Relaxed structures: Pnnm NiSb2(010) on Pnma Cr3C2(001)

6 cells of NiSb2(010) on 8 of Cr3C2(001), with [001] along [1-20]; the film is strained by +2.2% and −0.6% in the plane and −0.3% along its normal. The learned potential PET-MAD placed the film on the substrate, for up to three pairs of terminations. DFT then relaxed up to 6 Å on each side of the interface, with the rest of the substrate held and the rest of the film rigid, and the same atoms of each slab alone.

The interface (64 C, 96 Cr, 24 Ni and 48 Sb atoms), relaxed in r2SCAN+rVV10:
232
Lattice="5.5796 5.4321 0 -11.1592 10.8641 0 0 0 35.84" pbc="T T F"
C -0.702 3.154 6.556
C 2.088 3.154 6.556
C -6.281 8.586 6.556
C -3.492 8.586 6.556
C -0.702 8.586 6.556
C 2.088 8.586 6.556
C -6.281 14.018 6.556
C -3.492 14.018 6.556
Cr 0.694 1.8 6.717
Cr -4.886 7.232 6.717
Cr -2.096 7.232 6.717
Cr 0.694 7.232 6.717
Cr 3.484 7.232 6.717
Cr -7.676 12.664 6.717
Cr -4.886 12.664 6.717
Cr -2.096 12.664 6.717
Cr -2.095 4.395 7.099
Cr 0.695 4.395 7.099
Cr 3.485 4.395 7.099
Cr -7.675 9.827 7.099
Cr -4.885 9.827 7.099
Cr -2.095 9.827 7.099
Cr 0.695 9.827 7.099
Cr -4.885 15.259 7.099
C -3.49 5.895 7.287
C -0.7 5.895 7.287
C 2.09 5.895 7.287
C 4.88 5.895 7.287
C -9.069 11.328 7.287
C -6.279 11.328 7.287
C -3.49 11.328 7.287
C -0.7 11.328 7.287
Cr -0.698 2.804 8.645
Cr 2.092 2.804 8.645
Cr -6.277 8.236 8.645
Cr -3.488 8.236 8.645
Cr -0.698 8.236 8.645
Cr 2.092 8.236 8.645
Cr -6.277 13.668 8.645
Cr -3.487 13.668 8.645
Cr 0.694 0.763 8.862
Cr -4.885 6.195 8.862
Cr -2.095 6.195 8.862
Cr 0.694 6.195 8.862
Cr 3.484 6.195 8.862
Cr -7.675 11.627 8.862
Cr -4.885 11.627 8.862
Cr -2.095 11.627 8.862
C -2.093 4.19 9.091
C 0.697 4.19 9.091
C 3.486 4.19 9.091
C -7.673 9.622 9.091
C -4.883 9.622 9.091
C -2.093 9.622 9.091
C 0.697 9.622 9.091
C -4.883 15.054 9.091
C -0.699 1.323 10.224
C -6.279 6.755 10.224
C -3.489 6.755 10.224
C -0.699 6.755 10.224
C 2.09 6.755 10.224
C -9.069 12.187 10.224
C -6.279 12.187 10.224
C -3.489 12.187 10.224
Cr -3.49 4.733 10.444
Cr -0.7 4.733 10.444
Cr 2.09 4.733 10.444
Cr -9.069 10.165 10.444
Cr -6.279 10.165 10.444
Cr -3.49 10.165 10.444
Cr -0.7 10.165 10.444
Cr -6.279 15.597 10.444
Cr -2.094 2.659 10.822
Cr 0.695 2.659 10.822
Cr -7.674 8.091 10.822
Cr -4.884 8.091 10.822
Cr -2.094 8.091 10.822
Cr 0.695 8.091 10.822
Cr -7.674 13.523 10.822
Cr -4.884 13.523 10.822
C -4.88 4.906 11.965
C -2.091 4.907 11.962
C 0.698 4.901 11.969
C 3.488 4.909 11.968
C -10.463 10.336 11.969
C -7.676 10.339 11.966
C -4.885 10.335 11.964
C -2.093 10.331 11.959
Cr -0.7 1.025 12.241
Cr -6.28 6.447 12.244
Cr -3.491 6.453 12.24
Cr -0.7 6.454 12.249
Cr 2.089 6.452 12.246
Cr -9.07 11.885 12.246
Cr -6.284 11.882 12.25
Cr -3.501 11.885 12.243
Cr -3.486 3.762 12.789
Cr -0.702 3.762 12.793
Cr 2.095 3.755 12.791
Cr -9.072 9.193 12.793
Cr -6.285 9.186 12.785
Cr -3.486 9.194 12.798
Cr -0.697 9.191 12.795
Cr -6.281 14.623 12.794
C -2.094 2.214 13.02
C 0.699 2.2 13.039
C -7.683 7.627 13.022
C -4.883 7.638 13.016
C -2.093 7.64 13.031
C 0.693 7.641 13.025
C -7.673 13.068 13.032
C -4.887 13.075 13.024
Cr -4.867 5.349 14.235
Cr -2.102 5.368 14.239
Cr 0.699 5.367 14.238
Cr 3.487 5.352 14.239
Cr -4.884 10.764 14.238
Cr -2.106 10.81 14.221
Cr -10.46 10.798 14.271
Cr -7.68 10.767 14.251
Cr -6.295 7.466 14.541
Cr -3.471 7.456 14.545
Cr 2.094 7.485 14.546
Cr -0.691 2.038 14.553
Cr 2.089 2.044 14.569
Cr -0.717 7.488 14.575
Cr -6.277 12.906 14.57
Cr -3.524 12.9 14.559
C -6.259 9.403 14.849
C -3.49 4.032 14.883
C -0.706 4.038 14.867
C 2.095 4.048 14.886
C -3.483 9.437 14.879
C -9.078 9.452 14.881
C -0.677 9.478 14.878
C -6.306 14.898 14.868
C -4.902 6.77 15.733
C 3.489 6.827 15.745
C 0.691 1.342 15.837
C -2.101 6.82 15.818
C 0.679 6.806 15.779
C -7.64 12.242 15.778
C -4.888 12.201 15.799
C -2.134 12.295 15.812
Cr 0.696 3.373 16.044
Cr -2.091 3.503 16.148
Cr -7.687 8.844 16.133
Cr 0.705 8.825 16.12
Cr -2.092 8.909 16.146
Cr -4.924 14.264 16.112
Cr 3.503 3.461 16.166
Cr -4.847 8.761 16.161
Cr -6.218 10.85 16.284
Cr -0.776 11.054 16.294
Cr -3.513 5.588 16.427
Cr -0.734 5.564 16.372
Cr 2.074 5.627 16.359
Cr 4.852 5.555 16.399
Cr -9.03 11.018 16.38
Cr -3.474 10.979 16.36
Sb -7.158 12.299 18.098
Sb 3.488 7.187 18.188
Sb 0.88 4.378 18.338
Sb -2.935 7.757 18.268
Sb -9.327 9.193 18.352
Sb 0.233 10.114 18.371
Sb -5.036 9.935 18.601
Ni -2.332 10.261 18.598
Ni -1.646 4.227 18.806
Ni -5.295 7.286 18.807
Ni -6.279 14.398 18.887
Ni 1.242 6.728 19.196
Ni -9.11 11.503 19.276
Sb -2.104 12.627 19.72
Sb -0.319 0.325 19.95
Sb -1.121 6.412 20.001
Sb 2.549 2.974 20.13
Sb 1.842 8.995 20.273
Sb -4.553 6.922 21.237
Sb -1.75 9.654 21.178
Sb -5.399 13.218 21.163
Sb -0.741 3.359 21.322
Sb -8.151 10.524 21.345
Sb 2.02 6.02 21.48
Ni -3 13.571 22.128
Ni 4.419 6.396 22.237
Ni -2.132 7.28 22.169
Ni 0.653 10.011 22.229
Ni 1.654 3.658 22.309
Ni -5.844 10.947 22.25
Sb -6.182 8.537 22.998
Sb -3.43 11.203 22.985
Sb -7.009 14.828 23.015
Sb 1.26 1.25 23.067
Sb -2.487 4.933 23.087
Sb 0.247 7.638 23.101
Sb 0.749 4.473 24.453
Sb 3.539 7.189 24.453
Sb -2.97 8.094 24.453
Sb -0.181 10.81 24.453
Sb -6.69 11.715 24.453
Sb -3.9 14.431 24.453
Ni -1.661 4.136 25.311
Ni 1.129 6.852 25.311
Ni -5.381 7.758 25.311
Ni -2.591 10.474 25.311
Ni -9.1 11.379 25.311
Ni -6.31 14.095 25.311
Sb 2.447 2.888 26.149
Sb 5.237 5.604 26.149
Sb -1.273 6.509 26.149
Sb 1.517 9.225 26.149
Sb -4.992 10.13 26.149
Sb -2.203 12.847 26.149
Sb -0.952 3.474 27.743
Sb 1.838 6.19 27.743
Sb -4.671 7.095 27.743
Sb -1.882 9.811 27.743
Sb -8.391 10.717 27.743
Sb -5.601 13.433 27.743
Ni 1.541 3.716 28.264
Ni 4.331 6.432 28.264
Ni -2.179 7.337 28.264
Ni 0.611 10.053 28.264
Ni -5.898 10.959 28.264
Ni -3.109 13.675 28.264
Sb 0.971 1.52 29.342
Sb 3.761 4.236 29.342
Sb -2.749 5.141 29.342
Sb 0.041 7.857 29.342
Sb -6.469 8.763 29.342
Sb -3.679 11.479 29.342

The strained slab of Pnnm NiSb2(010) alone (24 Ni and 48 Sb atoms), relaxed in r2SCAN+rVV10:
72
Lattice="5.5796 5.4321 0 -11.1592 10.8641 0 0 0 25.6" pbc="T T F"
Sb 0.463 4.712 7.233
Sb 3.253 7.428 7.233
Sb -3.257 8.333 7.233
Sb -0.467 11.049 7.233
Sb -6.977 11.955 7.233
Sb -4.187 14.671 7.233
Ni -1.753 4.197 8.273
Ni 1.037 6.912 8.273
Ni -5.473 7.818 8.273
Ni -2.683 10.534 8.273
Ni -9.193 11.439 8.273
Ni -6.403 14.155 8.273
Sb 2.287 3.037 8.821
Sb 5.077 5.753 8.821
Sb -1.433 6.658 8.821
Sb 1.357 9.374 8.821
Sb -5.152 10.28 8.821
Sb -2.362 12.996 8.821
Sb -0.795 3.331 10.368
Sb 1.995 6.047 10.369
Sb -4.515 6.952 10.368
Sb -1.725 9.668 10.369
Sb -8.234 10.574 10.369
Sb -5.445 13.29 10.368
Ni 1.592 3.681 11.261
Ni 4.382 6.397 11.261
Ni -2.128 7.303 11.261
Ni 0.662 10.019 11.261
Ni -5.848 10.924 11.261
Ni -3.058 13.64 11.261
Sb 1.22 1.286 12.111
Sb 4.01 4.002 12.111
Sb -2.5 4.908 12.111
Sb 0.29 7.624 12.111
Sb -6.22 8.529 12.111
Sb -3.43 11.245 12.111
Sb 0.748 4.466 13.495
Sb 3.538 7.182 13.495
Sb -2.972 8.088 13.495
Sb -0.182 10.804 13.495
Sb -6.691 11.709 13.495
Sb -3.902 14.425 13.495
Ni -1.662 4.13 14.353
Ni 1.128 6.846 14.353
Ni -5.382 7.752 14.353
Ni -2.592 10.468 14.353
Ni -9.101 11.373 14.353
Ni -6.312 14.089 14.353
Sb 2.446 2.882 15.19
Sb 5.236 5.598 15.19
Sb -1.274 6.503 15.19
Sb 1.516 9.219 15.19
Sb -4.994 10.124 15.19
Sb -2.204 12.84 15.19
Sb -0.953 3.468 16.785
Sb 1.837 6.184 16.785
Sb -4.673 7.089 16.785
Sb -1.883 9.805 16.785
Sb -8.392 10.71 16.785
Sb -5.603 13.426 16.785
Ni 1.54 3.709 17.306
Ni 4.33 6.426 17.306
Ni -2.18 7.331 17.306
Ni 0.61 10.047 17.306
Ni -5.9 10.952 17.306
Ni -3.11 13.668 17.306
Sb 0.97 1.514 18.383
Sb 3.759 4.23 18.383
Sb -2.75 5.135 18.383
Sb 0.04 7.851 18.383
Sb -6.47 8.757 18.383
Sb -3.68 11.473 18.383

The interface (64 C, 96 Cr, 24 Ni and 48 Sb atoms), relaxed in r2SCAN+rVV10:
232
Lattice="5.5796 5.4321 0 -11.1592 10.8641 0 0 0 36" pbc="T T F"
Cr -4.88 5.384 6.543
Cr -2.09 5.384 6.543
Cr 0.699 5.384 6.543
Cr 3.489 5.384 6.543
Cr -10.46 10.816 6.543
Cr -7.67 10.816 6.543
Cr -4.88 10.816 6.543
Cr -2.09 10.816 6.543
Cr -0.701 1.985 6.718
Cr -6.281 7.417 6.718
Cr -3.491 7.417 6.718
Cr -0.701 7.417 6.718
Cr 2.088 7.417 6.718
Cr -9.071 12.849 6.718
Cr -6.281 12.849 6.718
Cr -3.491 12.849 6.718
C -3.486 4.061 6.969
C -0.696 4.061 6.969
C 2.094 4.061 6.969
C -9.065 9.493 6.969
C -6.275 9.493 6.969
C -3.485 9.493 6.969
C -0.696 9.493 6.969
C -6.275 14.925 6.969
C 0.695 1.438 7.998
C -4.884 6.87 7.998
C -2.095 6.87 7.998
C 0.695 6.87 7.998
C 3.485 6.87 7.998
C -7.674 12.302 7.998
C -4.884 12.302 7.998
C -2.095 12.302 7.998
Cr -2.092 3.42 8.211
Cr 0.698 3.42 8.211
Cr 3.488 3.42 8.211
Cr -7.671 8.852 8.211
Cr -4.882 8.852 8.211
Cr -2.092 8.852 8.211
Cr 0.698 8.852 8.211
Cr -4.881 14.284 8.211
Cr -3.487 5.496 8.599
Cr -0.697 5.496 8.599
Cr 2.093 5.496 8.599
Cr 4.882 5.496 8.599
Cr -9.067 10.928 8.599
Cr -6.277 10.928 8.599
Cr -3.487 10.928 8.599
Cr -0.697 10.928 8.599
C -0.697 3.276 9.778
C 2.093 3.276 9.778
C -6.276 8.708 9.778
C -3.486 8.708 9.778
C -0.697 8.708 9.778
C 2.093 8.708 9.778
C -6.276 14.14 9.778
C -3.486 14.14 9.778
Cr 0.698 1.73 10.045
Cr -4.882 7.162 10.045
Cr -2.092 7.162 10.045
Cr 0.698 7.162 10.045
Cr 3.487 7.162 10.045
Cr -7.672 12.594 10.045
Cr -4.882 12.594 10.045
Cr -2.092 12.594 10.045
Cr -2.093 4.431 10.584
Cr 0.697 4.431 10.584
Cr 3.487 4.431 10.584
Cr -7.672 9.864 10.584
Cr -4.882 9.864 10.584
Cr -2.093 9.864 10.584
Cr 0.697 9.864 10.584
Cr -4.882 15.296 10.584
C -3.487 5.989 10.848
C -0.697 5.989 10.848
C 2.093 5.989 10.848
C 4.883 5.989 10.848
C -9.066 11.421 10.848
C -6.277 11.421 10.848
C -3.487 11.421 10.848
C -0.697 11.421 10.848
Cr -0.693 2.801 12.021
Cr 2.1 2.81 12.028
Cr -6.285 8.233 12.025
Cr -3.496 8.232 12.028
Cr -0.701 8.233 12.028
Cr 2.087 8.235 12.015
Cr -6.279 13.666 12.031
Cr -3.483 13.665 12.033
Cr 0.703 0.734 12.383
Cr -4.886 6.17 12.38
Cr -2.093 6.173 12.375
Cr 0.697 6.17 12.375
Cr 3.498 6.165 12.374
Cr -7.672 11.598 12.379
Cr -4.877 11.601 12.38
Cr -2.098 11.598 12.381
C -2.096 4.151 12.592
C 0.703 4.152 12.602
C 3.49 4.152 12.608
C -7.675 9.582 12.6
C -4.895 9.579 12.593
C -2.1 9.583 12.595
C 0.69 9.585 12.597
C -4.885 15.017 12.597
C -0.689 1.31 13.711
C -6.287 6.73 13.714
C -3.493 6.734 13.705
C -0.699 6.74 13.71
C 2.095 6.741 13.681
C -9.057 12.164 13.721
C -6.279 12.164 13.706
C -3.487 12.176 13.724
Cr -0.696 4.723 13.939
Cr -3.505 10.153 13.943
Cr -3.493 4.712 13.959
Cr 2.098 4.726 13.982
Cr -6.275 10.146 13.967
Cr -9.076 10.159 13.973
Cr -0.709 10.154 13.969
Cr -6.265 15.594 13.966
Cr -2.102 2.648 14.145
Cr 0.712 2.659 14.175
Cr -7.658 8.089 14.206
Cr -4.904 8.078 14.184
Cr -2.104 8.092 14.177
Cr 0.704 8.092 14.177
Cr -7.67 13.506 14.185
Cr -4.894 13.524 14.173
C -7.678 10.394 15.422
C -2.126 10.395 15.444
C -4.898 4.988 15.454
C -2.089 5.031 15.491
C 0.717 5.027 15.451
C 3.504 5.009 15.502
C -10.442 10.438 15.472
C -4.883 10.418 15.495
Cr -0.699 6.493 15.732
Cr -3.491 11.922 15.742
Cr -0.692 1.085 15.773
Cr -6.307 6.477 15.807
Cr -3.492 6.486 15.751
Cr 2.085 6.535 15.774
Cr -9.05 11.946 15.798
Cr -6.28 11.912 15.796
C -2.087 2.392 16.133
Cr -3.497 3.731 16.138
Cr -0.684 3.697 16.093
C -4.868 13.181 16.14
C 0.71 2.332 16.219
Cr 2.089 3.734 16.215
C -4.916 7.749 16.195
C -2.089 7.741 16.205
C 0.688 7.776 16.236
Cr -6.3 9.13 16.185
Cr -3.495 9.083 16.152
Cr -0.711 9.092 16.189
C -7.668 13.257 16.206
Cr -6.25 14.567 16.157
C -7.688 7.744 16.272
Cr -9.035 9.136 16.27
Sb -7.748 11.171 18.099
Sb 2.677 6.546 18.328
Sb -0.808 10.687 18.294
Sb -0.152 4.068 18.533
Sb -3.786 7.944 18.53
Sb -5.037 14.094 18.509
Ni -8.188 8.955 19.192
Ni -5.414 11.711 19.244
Ni -4.133 5.556 19.303
Ni -1.379 8.313 19.262
Ni -0.663 1.725 19.367
Ni 2.144 4.366 19.38
Sb 1.073 8.515 19.905
Sb -2.916 11.954 19.905
Sb 1.78 1.97 20.004
Sb -1.767 5.879 20.059
Sb -5.804 9.34 20.059
Sb 4.484 4.833 20.198
Sb -1.467 2.632 21.517
Sb 1.342 5.312 21.54
Sb -5.185 6.215 21.495
Sb -2.399 8.963 21.455
Sb -8.961 9.768 21.452
Sb -6.187 12.499 21.479
Ni 1.72 7.702 22.334
Ni -4.824 8.592 22.342
Ni -2.033 11.313 22.31
Ni -8.564 12.147 22.346
Ni -1.075 5.008 22.37
Ni -5.771 14.883 22.399
Sb 0.2 0.994 23.223
Sb 2.978 3.668 23.238
Sb -3.502 4.644 23.208
Sb -0.699 7.394 23.198
Sb -7.236 8.246 23.2
Sb -4.439 10.981 23.19
Sb -0.239 4.161 24.6
Sb 2.55 6.877 24.6
Sb -3.959 7.782 24.6
Sb -1.169 10.498 24.6
Sb -7.679 11.403 24.6
Sb -4.889 14.12 24.6
Ni -0.619 1.781 25.457
Ni 2.171 4.497 25.457
Ni -4.339 5.402 25.457
Ni -1.549 8.118 25.457
Ni -8.059 9.024 25.457
Ni -5.269 11.74 25.457
Sb 1.782 2.124 26.295
Sb 4.572 4.84 26.295
Sb -1.937 5.746 26.295
Sb 0.853 8.462 26.295
Sb -5.657 9.367 26.295
Sb -2.867 12.083 26.295
Sb -1.328 2.443 27.889
Sb 1.461 5.16 27.889
Sb -5.048 6.065 27.889
Sb -2.258 8.781 27.889
Sb -8.768 9.686 27.889
Sb -5.978 12.402 27.889
Ni -1.031 4.918 28.41
Ni 1.759 7.634 28.41
Ni -4.751 8.539 28.41
Ni -1.961 11.255 28.41
Ni -8.471 12.16 28.41
Ni -5.681 14.876 28.41
Sb 0.469 0.776 29.488
Sb 3.259 3.492 29.488
Sb -3.251 4.397 29.488
Sb -0.461 7.113 29.488
Sb -6.971 8.019 29.488
Sb -4.181 10.735 29.488
